Relaxed surfaces of ZrPt3 (Pm-3m)

Miller indices refer to the conventional cell with roughly a = 4.0 Å. A slab's termination, or an adsorbate's site, needn't be the most stable one. Unless it was free, the lattice is the bulk crystal's, which may come from another functional.

A (111) slab with F added as an adsorbate (1 F, 36 Pt and 12 Zr atoms), relaxed in r2SCAN with the first 24 atoms held:
49
Lattice="8.5318 4.9258 0 0 9.8517 0 0 0 21.9662" pbc="T T F"
Zr 0 0 6.318
Pt 1.397 2.477 6.266
Pt 4.291 2.477 6.266
Pt 0 4.897 6.266
Zr 2.844 4.926 6.318
Pt 5.688 4.897 6.266
Pt 1.447 7.403 6.266
Pt 4.241 7.403 6.266
Pt 7.135 7.403 6.266
Pt 2.844 9.823 6.266
Zr 5.688 9.852 6.318
Pt 7.085 12.329 6.266
Zr 0 3.284 8.446
Zr 5.688 3.284 8.446
Zr 2.844 8.21 8.446
Pt 1.421 0.821 8.583
Pt 2.844 3.285 8.583
Pt 1.423 5.746 8.583
Pt 4.265 5.746 8.583
Pt 7.111 5.746 8.583
Pt 0 8.211 8.583
Pt 5.688 8.211 8.583
Pt 4.267 10.672 8.583
Pt 7.109 10.672 8.583
Pt 0 1.631 10.881
Pt 1.418 4.104 10.874
Pt 4.268 4.102 10.874
Pt 7.119 4.11 10.88
Pt 2.845 6.571 10.874
Pt 1.413 9.036 10.88
Pt 4.264 9.028 10.874
Pt 7.114 9.03 10.874
Pt 5.686 11.497 10.874
Zr 2.836 1.637 11.002
Zr 0 6.577 11.003
Zr 5.696 6.563 11.002
Zr 2.844 4.926 13.142
Zr 5.688 9.852 13.142
Pt 4.242 2.449 13.188
Pt 1.454 2.456 13.176
Pt 0 4.953 13.188
Pt 5.678 4.957 13.176
Pt 1.4 7.365 13.176
Pt 4.289 7.375 13.188
Pt 7.078 7.382 13.176
Pt 2.854 9.883 13.176
Pt 7.132 12.291 13.176
Zr 0 9.851 13.507
F 8.53 4.926 15.401

A (111) slab (36 Pt and 12 Zr atoms), relaxed in r2SCAN with the first 24 atoms held:
48
Lattice="8.5318 4.9258 0 0 9.8517 0 0 0 21.9662" pbc="T T F"
Zr 0 0 6.318
Pt 1.397 2.477 6.266
Pt 4.291 2.477 6.266
Pt 0 4.897 6.266
Zr 2.844 4.926 6.318
Pt 5.688 4.897 6.266
Pt 1.447 7.403 6.266
Pt 4.241 7.403 6.266
Pt 7.135 7.403 6.266
Pt 2.844 9.823 6.266
Zr 5.688 9.852 6.318
Pt 7.085 12.329 6.266
Zr 0 3.284 8.446
Zr 5.688 3.284 8.446
Zr 2.844 8.21 8.446
Pt 1.421 0.821 8.583
Pt 2.844 3.285 8.583
Pt 1.423 5.746 8.583
Pt 4.265 5.746 8.583
Pt 7.111 5.746 8.583
Pt 0 8.211 8.583
Pt 5.688 8.211 8.583
Pt 4.267 10.672 8.583
Pt 7.109 10.672 8.583
Pt 0 1.643 10.88
Pt 1.421 4.103 10.88
Pt 4.267 4.105 10.88
Pt 7.109 4.104 10.88
Pt 2.843 6.569 10.88
Pt 1.423 9.03 10.88
Pt 4.265 9.031 10.88
Pt 7.111 9.029 10.88
Pt 5.689 11.495 10.88
Zr 2.844 1.642 11.028
Zr 0 6.568 11.028
Zr 5.688 6.568 11.028
Zr 2.844 4.926 13.137
Zr 0 9.851 13.138
Zr 5.688 9.852 13.137
Pt 1.445 2.449 13.205
Pt 4.242 2.449 13.205
Pt 0 4.953 13.205
Pt 5.688 4.953 13.206
Pt 1.398 7.376 13.206
Pt 4.289 7.375 13.205
Pt 7.087 7.375 13.205
Pt 2.843 9.879 13.206
Pt 7.134 12.302 13.206
